Relaxed structures from a DFT study of interstitial vanadium (V, which isn't a vacancy) in Si (Fd-3m)

They can include metastable forms and reference structures, such as a clean host or a free molecule. Learned potentials proposed many of the starting structures, and made any amorphous part.

A periodic cell (Si216V, net moment 5 μB), relaxed in HSE06:
217
Lattice="16.3327 0 0 0 0 16.3327 0 -16.3327 0" pbc="T T T"
Si 0.673 -15.652 0.68
Si 6.124 -15.652 0.681
Si 3.402 -12.931 0.68
Si 8.831 -12.914 0.676
Si 14.291 -12.938 0.68
Si 0.679 -10.209 0.68
Si 6.121 -10.205 0.68
Si 11.569 -10.207 0.681
Si 3.406 -7.49 0.68
Si 8.848 -7.485 0.68
Si 14.291 -7.487 0.681
Si 0.696 -4.78 0.676
Si 6.125 -4.763 0.68
Si 11.569 -4.756 0.68
Si 3.403 -2.042 0.681
Si 8.854 -2.042 0.68
Si 11.495 -15.579 0.754
Si 14.364 -2.115 0.754
Si 4.763 -14.291 2.041
Si 15.653 -14.291 2.042
Si 2.041 -11.569 2.041
Si 7.477 -11.56 2.045
Si 12.93 -11.57 2.039
Si 4.764 -8.847 2.042
Si 10.208 -8.847 2.042
Si 15.652 -8.847 2.041
Si 2.05 -6.134 2.045
Si 7.486 -6.125 2.041
Si 12.93 -6.124 2.039
Si 4.764 -3.403 2.042
Si 10.207 -3.403 2.042
Si 2.041 -0.681 2.039
Si 7.486 -0.681 2.039
Si 12.93 -0.681 2.043
Si 10.16 -14.243 2.089
Si 15.7 -3.451 2.089
Si 3.402 -15.653 3.402
Si 8.831 -15.656 3.418
Si 14.291 -15.652 3.395
Si 0.681 -12.93 3.403
Si 6.122 -12.929 3.404
Si 11.573 -12.914 3.418
Si 3.402 -10.208 3.402
Si 8.846 -10.205 3.404
Si 14.291 -10.209 3.402
Si 0.682 -7.489 3.404
Si 6.125 -7.486 3.402
Si 11.569 -7.485 3.402
Si 3.405 -4.765 3.404
Si 8.847 -4.764 3.403
Si 14.287 -4.78 3.418
Si 0.696 -2.038 3.418
Si 6.125 -2.041 3.402
Si 11.569 -2.042 3.395
Si 2.041 -14.292 4.763
Si 7.477 -14.288 4.772
Si 12.93 -14.294 4.763
Si 4.762 -11.569 4.764
Si 10.205 -11.56 4.772
Si 15.651 -11.569 4.763
Si 2.042 -8.848 4.764
Si 7.485 -8.846 4.764
Si 12.93 -8.847 4.763
Si 4.765 -6.126 4.764
Si 10.208 -6.125 4.763
Si 15.655 -6.134 4.772
Si 2.05 -3.406 4.772
Si 7.486 -3.402 4.763
Si 12.93 -3.4 4.763
Si 4.764 -0.681 4.763
Si 10.21 -0.681 4.763
Si 15.65 -0.681 4.763
Si 0.679 -15.653 6.124
Si 6.121 -15.653 6.128
Si 11.569 -15.652 6.125
Si 3.402 -12.93 6.124
Si 8.846 -12.929 6.127
Si 14.291 -12.931 6.124
Si 0.68 -10.208 6.124
Si 6.125 -10.208 6.125
Si 11.569 -10.205 6.128
Si 3.403 -7.486 6.125
Si 8.847 -7.486 6.124
Si 14.291 -7.49 6.128
Si 0.682 -4.765 6.127
Si 6.125 -4.764 6.124
Si 11.569 -4.763 6.124
Si 3.406 -2.041 6.128
Si 8.848 -2.041 6.124
Si 14.291 -2.042 6.125
Si 4.764 -14.291 7.486
Si 10.208 -14.291 7.486
Si 15.652 -14.291 7.485
Si 2.042 -11.569 7.484
Si 7.485 -11.569 7.487
Si 12.93 -11.57 7.486
Si 4.764 -8.847 7.486
Si 10.207 -8.847 7.486
Si 15.653 -8.847 7.486
Si 2.042 -6.126 7.487
Si 7.485 -6.126 7.484
Si 12.93 -6.124 7.486
Si 4.764 -3.403 7.486
Si 10.208 -3.403 7.485
Si 15.652 -3.403 7.486
Si 2.041 -0.681 7.486
Si 7.486 -0.681 7.486
Si 12.93 -0.681 7.486
Si 3.406 -15.653 8.843
Si 8.848 -15.653 8.848
Si 14.291 -15.652 8.846
Si 0.682 -12.929 8.844
Si 6.125 -12.93 8.847
Si 11.569 -12.931 8.848
Si 3.403 -10.208 8.847
Si 8.847 -10.208 8.847
Si 14.291 -10.205 8.843
Si 0.68 -7.486 8.847
Si 6.125 -7.486 8.847
Si 11.569 -7.49 8.843
Si 3.402 -4.764 8.847
Si 8.846 -4.765 8.844
Si 14.291 -4.763 8.848
Si 0.679 -2.041 8.848
Si 6.121 -2.041 8.843
Si 11.569 -2.042 8.846
Si 2.05 -14.288 10.199
Si 7.486 -14.292 10.208
Si 12.93 -14.294 10.209
Si 4.765 -11.569 10.207
Si 10.209 -11.569 10.208
Si 15.655 -11.56 10.199
Si 2.042 -8.846 10.207
Si 7.485 -8.848 10.207
Si 12.93 -8.847 10.208
Si 4.762 -6.126 10.207
Si 10.205 -6.134 10.199
Si 15.651 -6.125 10.208
Si 2.041 -3.402 10.208
Si 7.477 -3.406 10.199
Si 12.93 -3.4 10.209
Si 4.764 -0.681 10.208
Si 10.21 -0.681 10.209
Si 15.649 -0.681 10.209
Si 0.696 -15.656 11.553
Si 6.125 -15.653 11.57
Si 11.569 -15.652 11.576
Si 3.405 -12.929 11.568
Si 8.847 -12.93 11.569
Si 14.287 -12.914 11.553
Si 0.682 -10.205 11.568
Si 6.125 -10.208 11.569
Si 11.569 -10.209 11.57
Si 3.402 -7.486 11.569
Si 8.846 -7.489 11.568
Si 14.291 -7.485 11.57
Si 0.681 -4.764 11.569
Si 6.122 -4.765 11.568
Si 11.573 -4.78 11.553
Si 3.402 -2.041 11.57
Si 8.831 -2.038 11.553
Si 14.291 -2.042 11.576
Si 4.764 -14.291 12.93
Si 10.207 -14.291 12.929
Si 15.7 -14.243 12.882
Si 2.05 -11.56 12.927
Si 7.486 -11.569 12.931
Si 12.93 -11.57 12.933
Si 4.764 -8.847 12.929
Si 10.208 -8.847 12.93
Si 15.652 -8.847 12.93
Si 2.041 -6.125 12.931
Si 7.477 -6.134 12.927
Si 12.93 -6.124 12.932
Si 10.16 -3.451 12.882
Si 4.763 -3.403 12.93
Si 15.653 -3.403 12.929
Si 2.041 -0.681 12.933
Si 7.487 -0.681 12.932
Si 12.93 -0.681 12.929
Si 14.365 -15.579 14.217
Si 11.495 -2.115 14.218
Si 3.403 -15.652 14.291
Si 8.854 -15.652 14.291
Si 0.696 -12.914 14.295
Si 6.125 -12.931 14.291
Si 11.569 -12.938 14.291
Si 3.406 -10.205 14.291
Si 8.848 -10.209 14.291
Si 14.291 -10.208 14.291
Si 0.679 -7.485 14.291
Si 6.121 -7.49 14.292
Si 11.569 -7.487 14.291
Si 3.402 -4.763 14.291
Si 8.831 -4.78 14.295
Si 14.291 -4.756 14.291
Si 0.673 -2.042 14.291
Si 6.124 -2.042 14.291
Si 2.041 -14.294 15.652
Si 7.486 -14.294 15.652
Si 12.93 -14.29 15.652
Si 4.764 -11.57 15.652
Si 10.21 -11.57 15.652
Si 15.649 -11.57 15.652
Si 2.041 -8.847 15.652
Si 7.486 -8.847 15.652
Si 12.93 -8.847 15.652
Si 4.764 -6.124 15.652
Si 10.21 -6.124 15.652
Si 15.65 -6.124 15.652
Si 2.041 -3.4 15.652
Si 7.486 -3.4 15.652
Si 12.93 -3.404 15.652
Si 4.764 -0.681 15.652
Si 10.206 -0.681 15.652
V 12.93 -0.681 15.652
Si 15.653 -0.681 15.652

A periodic cell (Si216V, charge +1, net moment 4 μB), relaxed in HSE06:
217
Lattice="16.3327 0 0 0 0 16.3327 0 -16.3327 0" pbc="T T T"
Si 0.681 -15.651 0.68
Si 6.124 -15.652 0.681
Si 11.57 -15.652 0.68
Si 3.402 -12.929 0.679
Si 8.847 -12.93 0.68
Si 14.292 -12.929 0.682
Si 0.681 -10.208 0.68
Si 6.123 -10.208 0.68
Si 11.571 -10.208 0.68
Si 3.402 -7.487 0.682
Si 8.847 -7.486 0.68
Si 14.292 -7.487 0.679
Si 0.681 -4.765 0.68
Si 6.124 -4.764 0.68
Si 11.57 -4.764 0.681
Si 3.402 -2.042 0.68
Si 8.847 -2.042 0.68
Si 14.292 -2.042 0.68
Si 4.762 -14.29 2.038
Si 10.21 -14.29 2.04
Si 15.653 -14.29 2.041
Si 2.041 -11.569 2.041
Si 7.487 -11.565 2.038
Si 12.931 -11.568 2.041
Si 10.207 -8.851 2.038
Si 4.763 -8.847 2.041
Si 15.653 -8.847 2.041
Si 2.041 -6.125 2.041
Si 7.484 -6.126 2.04
Si 12.932 -6.126 2.038
Si 4.763 -3.404 2.04
Si 10.208 -3.402 2.04
Si 15.656 -3.402 2.038
Si 2.038 -0.681 2.038
Si 7.486 -0.681 2.04
Si 12.931 -0.679 2.04
Si 8.847 -15.653 3.399
Si 14.292 -15.652 3.401
Si 3.394 -15.648 3.393
Si 0.68 -12.929 3.401
Si 6.121 -12.922 3.393
Si 11.57 -12.929 3.401
Si 3.402 -10.207 3.401
Si 8.847 -10.208 3.403
Si 14.292 -10.209 3.401
Si 0.681 -7.487 3.401
Si 6.125 -7.487 3.401
Si 11.573 -7.494 3.393
Si 3.402 -4.764 3.401
Si 8.847 -4.763 3.399
Si 14.3 -4.768 3.393
Si 0.681 -2.042 3.402
Si 6.125 -2.042 3.399
Si 11.569 -2.041 3.399
Si 7.494 -14.273 4.747
Si 10.2 -6.142 4.747
Si 12.948 -3.395 4.747
Si 4.746 -0.688 4.747
Si 2.039 -14.29 4.761
Si 12.935 -14.286 4.76
Si 4.763 -11.566 4.761
Si 10.209 -11.569 4.763
Si 15.653 -11.568 4.762
Si 2.041 -8.848 4.762
Si 7.485 -8.847 4.763
Si 12.931 -8.849 4.761
Si 4.759 -6.13 4.76
Si 15.655 -6.126 4.761
Si 2.041 -3.404 4.763
Si 7.474 -3.415 4.764
Si 10.22 -0.668 4.764
Si 15.653 -0.679 4.763
Si 0.68 -15.651 6.123
Si 6.073 -15.6 6.071
Si 11.577 -15.644 6.125
Si 3.395 -12.922 6.12
Si 8.847 -12.926 6.126
Si 14.293 -12.928 6.124
Si 0.681 -10.208 6.123
Si 6.124 -10.207 6.123
Si 11.57 -10.208 6.123
Si 3.401 -7.488 6.124
Si 8.847 -7.49 6.126
Si 14.299 -7.494 6.12
Si 0.681 -4.765 6.123
Si 6.117 -4.772 6.125
Si 11.621 -4.816 6.071
Si 3.399 -2.042 6.126
Si 8.847 -2.042 6.096
Si 14.295 -2.041 6.126
Si 10.278 -3.472 7.418
Si 7.416 -0.611 7.418
Si 4.747 -14.274 7.494
Si 10.217 -14.286 7.482
Si 15.655 -14.289 7.484
Si 2.039 -11.566 7.486
Si 7.485 -11.566 7.485
Si 12.933 -11.567 7.484
Si 10.209 -8.85 7.485
Si 15.655 -8.85 7.486
Si 4.761 -8.849 7.484
Si 2.039 -6.127 7.484
Si 7.477 -6.129 7.482
Si 12.947 -6.142 7.494
Si 4.759 -3.412 7.482
Si 15.655 -3.403 7.485
Si 2.039 -0.68 7.485
Si 12.935 -0.672 7.482
Si 3.396 -15.651 8.846
Si 14.298 -15.651 8.848
Si 8.847 -15.63 8.847
Si 0.681 -12.929 8.847
Si 6.124 -12.923 8.846
Si 11.57 -12.923 8.848
Si 3.401 -10.208 8.847
Si 8.847 -10.208 8.847
Si 14.293 -10.208 8.847
Si 0.681 -7.487 8.847
Si 6.124 -7.493 8.848
Si 11.57 -7.493 8.846
Si 3.396 -4.765 8.848
Si 8.847 -4.786 8.847
Si 14.298 -4.765 8.846
Si 0.681 -2.042 8.847
Si 6.102 -2.042 8.847
V 8.847 -2.041 8.847
Si 11.592 -2.042 8.847
Si 2.039 -14.289 10.209
Si 7.477 -14.286 10.212
Si 12.947 -14.274 10.199
Si 4.761 -11.567 10.209
Si 10.209 -11.566 10.209
Si 15.655 -11.566 10.207
Si 2.039 -8.85 10.207
Si 7.485 -8.85 10.209
Si 12.933 -8.849 10.209
Si 4.747 -6.142 10.199
Si 10.217 -6.129 10.212
Si 15.655 -6.127 10.209
Si 2.039 -3.403 10.209
Si 12.935 -3.412 10.212
Si 4.759 -0.672 10.212
Si 15.655 -0.68 10.209
Si 7.416 -3.472 10.275
Si 10.278 -0.611 10.275
Si 0.681 -15.651 11.57
Si 6.117 -15.644 11.569
Si 11.621 -15.6 11.622
Si 3.401 -12.928 11.569
Si 8.847 -12.926 11.567
Si 14.299 -12.922 11.574
Si 0.681 -10.208 11.571
Si 6.124 -10.208 11.57
Si 11.57 -10.207 11.57
Si 3.395 -7.494 11.574
Si 8.847 -7.49 11.567
Si 14.293 -7.488 11.569
Si 0.68 -4.765 11.57
Si 6.073 -4.816 11.622
Si 11.577 -4.772 11.569
Si 3.399 -2.041 11.567
Si 8.847 -2.042 11.597
Si 14.295 -2.042 11.567
Si 4.759 -14.286 12.934
Si 10.2 -14.273 12.947
Si 15.655 -14.29 12.932
Si 2.041 -11.568 12.931
Si 7.485 -11.569 12.931
Si 12.931 -11.566 12.932
Si 4.763 -8.849 12.932
Si 10.209 -8.847 12.931
Si 15.653 -8.848 12.931
Si 2.039 -6.126 12.932
Si 7.494 -6.143 12.947
Si 12.935 -6.13 12.934
Si 4.746 -3.395 12.947
Si 10.22 -3.415 12.929
Si 15.653 -3.404 12.931
Si 2.041 -0.679 12.931
Si 7.474 -0.668 12.929
Si 12.948 -0.688 12.947
Si 3.402 -15.652 14.292
Si 8.847 -15.653 14.294
Si 14.3 -15.648 14.301
Si 0.681 -12.929 14.292
Si 6.125 -12.929 14.292
Si 11.573 -12.922 14.301
Si 3.402 -10.209 14.292
Si 8.847 -10.208 14.291
Si 14.292 -10.207 14.292
Si 0.68 -7.487 14.292
Si 6.121 -7.494 14.301
Si 11.57 -7.487 14.292
Si 3.394 -4.768 14.301
Si 8.847 -4.763 14.294
Si 14.292 -4.764 14.292
Si 0.681 -2.042 14.291
Si 6.125 -2.041 14.294
Si 11.569 -2.042 14.294
Si 2.041 -14.29 15.652
Si 7.484 -14.29 15.653
Si 12.932 -14.29 15.655
Si 4.763 -11.569 15.652
Si 10.208 -11.565 15.656
Si 15.653 -11.569 15.653
Si 7.487 -8.851 15.656
Si 2.041 -8.847 15.653
Si 12.931 -8.847 15.652
Si 4.762 -6.126 15.655
Si 10.21 -6.126 15.653
Si 15.653 -6.125 15.652
Si 2.038 -3.402 15.656
Si 7.486 -3.402 15.653
Si 12.931 -3.404 15.653
Si 4.763 -0.679 15.653
Si 10.208 -0.681 15.653
Si 15.656 -0.681 15.656

A periodic cell (Si216V, charge +2, net moment 3 μB), relaxed in HSE06:
217
Lattice="16.3327 0 0 0 0 16.3327 0 -16.3327 0" pbc="T T T"
Si 6.12 -15.652 0.681
Si 0.688 -15.637 0.696
Si 11.5 -15.584 0.749
Si 3.405 -12.928 0.684
Si 8.828 -12.911 0.669
Si 14.307 -12.923 0.696
Si 0.683 -10.206 0.684
Si 6.121 -10.205 0.68
Si 11.569 -10.204 0.681
Si 3.406 -7.49 0.68
Si 8.845 -7.488 0.684
Si 14.292 -7.491 0.681
Si 0.7 -4.783 0.669
Si 6.123 -4.766 0.684
Si 11.553 -4.771 0.696
Si 8.839 -2.057 0.696
Si 14.36 -2.11 0.749
Si 3.407 -2.042 0.681
Si 4.764 -14.289 2.043
Si 2.045 -11.566 2.043
Si 7.477 -11.56 2.047
Si 12.929 -11.561 2.042
Si 4.764 -8.847 2.044
Si 10.206 -8.847 2.043
Si 15.654 -8.847 2.043
Si 2.051 -6.134 2.048
Si 7.483 -6.128 2.042
Si 12.932 -6.133 2.042
Si 4.764 -3.405 2.043
Si 2.05 -0.682 2.042
Si 7.478 -0.679 2.042
Si 15.663 -14.281 2.052
Si 10.149 -14.232 2.101
Si 15.711 -3.462 2.101
Si 10.198 -3.413 2.052
Si 12.93 -0.681 2.078
Si 8.828 -15.664 3.422
Si 3.405 -15.649 3.405
Si 14.307 -15.637 3.41
Si 0.69 -12.921 3.412
Si 6.122 -12.928 3.405
Si 11.581 -12.911 3.422
Si 3.404 -10.207 3.404
Si 8.845 -10.205 3.405
Si 14.294 -10.206 3.405
Si 0.682 -7.489 3.405
Si 6.123 -7.487 3.404
Si 11.566 -7.488 3.405
Si 3.406 -4.766 3.404
Si 8.838 -4.773 3.412
Si 14.279 -4.783 3.422
Si 11.553 -2.057 3.41
Si 0.7 -2.03 3.422
Si 6.123 -2.045 3.405
Si 2.045 -14.29 4.767
Si 7.477 -14.285 4.773
Si 12.929 -14.291 4.772
Si 4.763 -11.567 4.766
Si 10.202 -11.56 4.773
Si 15.653 -11.566 4.767
Si 2.044 -8.848 4.766
Si 7.484 -8.846 4.766
Si 12.93 -8.847 4.764
Si 4.765 -6.127 4.766
Si 10.207 -6.128 4.767
Si 15.658 -6.134 4.773
Si 2.051 -3.409 4.773
Si 7.483 -3.404 4.767
Si 12.932 -3.403 4.772
Si 4.764 -0.681 4.764
Si 10.208 -0.679 4.772
Si 15.652 -0.682 4.772
Si 6.121 -15.653 6.128
Si 11.569 -15.652 6.129
Si 0.683 -15.649 6.127
Si 3.404 -12.929 6.126
Si 8.845 -12.928 6.128
Si 14.294 -12.928 6.127
Si 0.682 -10.207 6.126
Si 6.124 -10.207 6.125
Si 11.57 -10.205 6.128
Si 3.403 -7.487 6.125
Si 8.845 -7.487 6.126
Si 14.29 -7.49 6.128
Si 0.683 -4.766 6.128
Si 6.123 -4.766 6.126
Si 11.566 -4.766 6.127
Si 3.406 -2.041 6.128
Si 8.845 -2.045 6.127
Si 14.292 -2.042 6.129
Si 4.764 -14.289 7.486
Si 10.206 -14.289 7.486
Si 15.654 -14.289 7.486
Si 2.044 -11.567 7.485
Si 7.484 -11.567 7.487
Si 12.93 -11.569 7.486
Si 4.764 -8.847 7.486
Si 10.206 -8.847 7.486
Si 15.654 -8.847 7.486
Si 2.044 -6.127 7.487
Si 7.484 -6.127 7.485
Si 12.93 -6.125 7.486
Si 4.764 -3.405 7.486
Si 10.206 -3.405 7.486
Si 15.654 -3.405 7.486
Si 2.042 -0.681 7.486
Si 7.485 -0.681 7.486
Si 12.93 -0.681 7.486
Si 3.406 -15.653 8.843
Si 14.292 -15.652 8.842
Si 8.845 -15.649 8.845
Si 0.683 -12.928 8.844
Si 6.123 -12.929 8.845
Si 11.566 -12.928 8.845
Si 3.403 -10.207 8.846
Si 8.845 -10.207 8.845
Si 14.29 -10.205 8.843
Si 0.682 -7.487 8.845
Si 6.124 -7.487 8.846
Si 11.57 -7.49 8.843
Si 3.404 -4.766 8.845
Si 8.845 -4.766 8.844
Si 14.294 -4.766 8.845
Si 0.683 -2.045 8.845
Si 6.121 -2.041 8.843
Si 11.569 -2.042 8.842
Si 2.051 -14.285 10.199
Si 7.483 -14.29 10.205
Si 12.932 -14.291 10.2
Si 4.765 -11.567 10.206
Si 10.207 -11.566 10.205
Si 15.658 -11.56 10.199
Si 2.044 -8.846 10.206
Si 7.484 -8.848 10.206
Si 12.93 -8.847 10.207
Si 4.763 -6.127 10.206
Si 10.202 -6.134 10.199
Si 15.653 -6.128 10.205
Si 2.045 -3.404 10.205
Si 7.477 -3.409 10.199
Si 12.929 -3.403 10.2
Si 4.764 -0.681 10.207
Si 10.208 -0.682 10.2
Si 15.652 -0.679 10.2
Si 0.7 -15.664 11.55
Si 14.279 -12.911 11.55
Si 11.581 -4.783 11.55
Si 8.828 -2.03 11.55
Si 6.123 -15.649 11.567
Si 11.553 -15.637 11.561
Si 3.406 -12.928 11.567
Si 8.838 -12.921 11.56
Si 0.682 -10.205 11.567
Si 6.123 -10.207 11.567
Si 11.566 -10.206 11.567
Si 3.404 -7.487 11.567
Si 8.845 -7.489 11.567
Si 14.294 -7.488 11.567
Si 0.69 -4.773 11.56
Si 6.122 -4.766 11.567
Si 14.307 -2.057 11.561
Si 3.405 -2.045 11.567
Si 4.764 -14.289 12.928
Si 10.198 -14.281 12.92
Si 15.711 -14.232 12.871
Si 2.051 -11.56 12.924
Si 7.483 -11.566 12.929
Si 12.932 -11.561 12.93
Si 4.764 -8.847 12.928
Si 10.206 -8.847 12.928
Si 15.654 -8.847 12.928
Si 2.045 -6.128 12.929
Si 7.477 -6.134 12.924
Si 12.929 -6.133 12.93
Si 10.149 -3.462 12.871
Si 4.764 -3.405 12.928
Si 15.663 -3.413 12.92
Si 2.05 -0.679 12.93
Si 7.478 -0.682 12.93
Si 12.93 -0.681 12.894
Si 14.36 -15.584 14.222
Si 11.5 -2.11 14.222
Si 3.407 -15.652 14.291
Si 8.839 -15.637 14.275
Si 0.7 -12.911 14.303
Si 6.123 -12.928 14.288
Si 11.553 -12.923 14.275
Si 3.406 -10.205 14.292
Si 8.845 -10.206 14.288
Si 14.292 -10.204 14.291
Si 0.683 -7.488 14.288
Si 6.121 -7.49 14.292
Si 11.569 -7.491 14.291
Si 3.405 -4.766 14.288
Si 8.828 -4.783 14.303
Si 14.307 -4.771 14.275
Si 0.688 -2.057 14.275
Si 6.12 -2.042 14.291
Si 2.05 -14.291 15.651
Si 7.478 -14.291 15.654
Si 12.93 -14.255 15.652
Si 4.764 -11.569 15.652
Si 10.208 -11.561 15.654
Si 15.652 -11.561 15.651
Si 2.042 -8.847 15.652
Si 7.485 -8.847 15.652
Si 12.93 -8.847 15.652
Si 4.764 -6.125 15.652
Si 10.208 -6.133 15.651
Si 15.652 -6.133 15.654
Si 2.05 -3.403 15.654
Si 7.478 -3.403 15.651
Si 12.93 -3.439 15.652
Si 4.764 -0.681 15.652
Si 10.172 -0.681 15.652
V 12.93 -0.681 15.652
Si 15.688 -0.681 15.652

A periodic cell (Si216V, charge -1), relaxed in HSE06:
217
Lattice="16.3327 0 0 0 0 16.3327 0 -16.3327 0" pbc="T T T"
Si 0.669 -15.651 0.681
Si 6.13 -15.654 0.678
Si 11.547 -15.63 0.702
Si 3.404 -12.931 0.68
Si 8.846 -12.929 0.669
Si 14.293 -12.941 0.681
Si 0.68 -10.207 0.68
Si 6.125 -10.208 0.679
Si 11.571 -10.213 0.678
Si 3.403 -7.486 0.679
Si 8.848 -7.487 0.68
Si 14.289 -7.481 0.678
Si 0.681 -4.764 0.669
Si 6.124 -4.763 0.68
Si 11.568 -4.752 0.681
Si 14.314 -2.064 0.703
Si 3.398 -2.04 0.678
Si 8.858 -2.043 0.681
Si 4.767 -14.293 2.04
Si 10.2 -14.283 2.049
Si 15.654 -14.289 2.043
Si 2.042 -11.569 2.041
Si 7.488 -11.571 2.038
Si 12.938 -11.571 2.038
Si 4.764 -8.847 2.041
Si 10.21 -8.85 2.04
Si 15.651 -8.844 2.04
Si 2.04 -6.123 2.038
Si 7.486 -6.124 2.041
Si 12.922 -6.122 2.038
Si 4.761 -3.401 2.04
Si 10.206 -3.405 2.043
Si 15.66 -3.411 2.049
Si 2.039 -0.672 2.038
Si 7.488 -0.689 2.038
Si 12.93 -0.68 2.057
Si 3.404 -15.653 3.402
Si 8.846 -15.663 3.403
Si 14.293 -15.651 3.391
Si 0.68 -12.93 3.402
Si 6.127 -12.932 3.401
Si 11.58 -12.929 3.403
Si 3.403 -10.208 3.401
Si 8.849 -10.21 3.401
Si 14.291 -10.207 3.402
Si 0.679 -7.484 3.401
Si 6.125 -7.485 3.401
Si 11.57 -7.487 3.402
Si 3.401 -4.762 3.401
Si 8.848 -4.763 3.402
Si 14.28 -4.764 3.403
Si 0.681 -2.031 3.403
Si 6.124 -2.041 3.402
Si 11.568 -2.043 3.391
Si 2.042 -14.291 4.763
Si 7.488 -14.294 4.762
Si 12.938 -14.295 4.761
Si 4.765 -11.57 4.762
Si 10.211 -11.571 4.762
Si 15.652 -11.569 4.763
Si 2.041 -8.846 4.762
Si 7.487 -8.847 4.762
Si 12.93 -8.847 4.763
Si 4.763 -6.124 4.762
Si 10.209 -6.124 4.763
Si 15.649 -6.123 4.762
Si 2.04 -3.399 4.762
Si 7.486 -3.402 4.763
Si 12.922 -3.399 4.761
Si 4.764 -0.68 4.763
Si 10.212 -0.689 4.761
Si 15.649 -0.672 4.761
Si 0.68 -15.652 6.126
Si 6.125 -15.653 6.124
Si 11.571 -15.654 6.12
Si 3.403 -12.931 6.124
Si 8.849 -12.932 6.122
Si 14.291 -12.931 6.126
Si 0.68 -10.208 6.124
Si 6.126 -10.209 6.124
Si 11.57 -10.208 6.124
Si 3.402 -7.485 6.124
Si 8.848 -7.485 6.124
Si 14.29 -7.486 6.124
Si 0.679 -4.762 6.123
Si 6.125 -4.762 6.124
Si 11.57 -4.763 6.126
Si 3.403 -2.04 6.124
Si 8.848 -2.041 6.126
Si 14.289 -2.04 6.12
Si 4.764 -14.292 7.486
Si 10.21 -14.293 7.483
Si 15.651 -14.293 7.488
Si 2.041 -11.57 7.486
Si 7.487 -11.57 7.485
Si 12.93 -11.569 7.486
Si 4.764 -8.847 7.485
Si 10.209 -8.847 7.485
Si 15.652 -8.847 7.486
Si 2.041 -6.124 7.485
Si 7.487 -6.124 7.486
Si 12.93 -6.125 7.485
Si 4.764 -3.402 7.485
Si 10.21 -3.401 7.488
Si 15.651 -3.401 7.483
Si 2.042 -0.68 7.486
Si 7.486 -0.68 7.486
Si 12.93 -0.68 7.486
Si 3.403 -15.653 8.847
Si 8.848 -15.653 8.845
Si 0.679 -12.932 8.848
Si 6.125 -12.931 8.847
Si 11.57 -12.931 8.845
Si 3.402 -10.209 8.847
Si 8.848 -10.208 8.847
Si 14.29 -10.208 8.847
Si 0.68 -7.486 8.847
Si 6.126 -7.485 8.847
Si 11.57 -7.486 8.847
Si 3.403 -4.762 8.847
Si 8.849 -4.762 8.849
Si 14.291 -4.763 8.845
Si 0.68 -2.041 8.845
Si 6.125 -2.04 8.847
Si 14.289 -15.654 8.851
Si 11.571 -2.04 8.851
Si 2.04 -14.294 10.209
Si 7.486 -14.291 10.208
Si 12.922 -14.295 10.21
Si 4.763 -11.57 10.209
Si 10.209 -11.569 10.208
Si 15.649 -11.571 10.209
Si 2.041 -8.847 10.209
Si 7.487 -8.846 10.209
Si 12.93 -8.847 10.208
Si 4.765 -6.124 10.209
Si 10.211 -6.123 10.209
Si 15.652 -6.124 10.208
Si 2.042 -3.402 10.208
Si 7.488 -3.4 10.209
Si 12.938 -3.399 10.21
Si 4.764 -0.68 10.208
Si 10.212 -0.672 10.21
Si 15.649 -0.689 10.21
Si 0.681 -15.663 11.568
Si 6.124 -15.652 11.569
Si 11.568 -15.651 11.58
Si 3.401 -12.932 11.57
Si 8.848 -12.93 11.569
Si 14.28 -12.929 11.568
Si 0.679 -10.21 11.57
Si 6.125 -10.208 11.57
Si 11.57 -10.207 11.569
Si 3.403 -7.486 11.57
Si 8.849 -7.484 11.57
Si 14.291 -7.487 11.569
Si 0.68 -4.763 11.569
Si 6.127 -4.762 11.57
Si 11.58 -4.764 11.568
Si 3.404 -2.041 11.569
Si 8.846 -2.031 11.568
Si 14.293 -2.043 11.58
Si 4.761 -14.293 12.931
Si 10.206 -14.289 12.928
Si 15.66 -14.283 12.922
Si 2.04 -11.571 12.933
Si 7.486 -11.569 12.93
Si 12.922 -11.571 12.933
Si 4.764 -8.847 12.93
Si 10.21 -8.844 12.931
Si 15.651 -8.85 12.931
Si 2.042 -6.125 12.93
Si 7.488 -6.123 12.933
Si 12.938 -6.122 12.933
Si 4.767 -3.401 12.931
Si 10.2 -3.411 12.922
Si 15.654 -3.405 12.928
Si 2.039 -0.689 12.933
Si 7.488 -0.672 12.933
Si 12.93 -0.681 12.914
Si 3.398 -15.654 14.293
Si 8.858 -15.651 14.29
Si 14.314 -15.63 14.268
Si 0.682 -12.929 14.302
Si 6.124 -12.931 14.291
Si 11.568 -12.941 14.29
Si 3.403 -10.208 14.292
Si 8.848 -10.207 14.291
Si 14.289 -10.213 14.293
Si 0.68 -7.487 14.291
Si 6.125 -7.486 14.292
Si 11.571 -7.481 14.293
Si 3.404 -4.763 14.291
Si 8.846 -4.764 14.302
Si 14.293 -4.752 14.29
Si 11.547 -2.064 14.268
Si 0.669 -2.043 14.29
Si 6.13 -2.04 14.293
Si 7.488 -14.295 15.644
Si 10.212 -11.571 15.644
Si 15.649 -6.122 15.644
Si 2.039 -3.399 15.644
Si 2.039 -14.295 15.66
Si 12.93 -14.275 15.652
Si 4.764 -11.569 15.652
Si 15.649 -11.571 15.66
Si 2.042 -8.847 15.652
Si 7.486 -8.847 15.652
Si 12.93 -8.847 15.652
Si 4.764 -6.125 15.652
Si 10.212 -6.122 15.66
Si 7.488 -3.399 15.66
Si 12.93 -3.418 15.652
Si 4.764 -0.68 15.652
Si 10.193 -0.68 15.652
V 12.93 -0.681 15.652
Si 15.668 -0.681 15.652
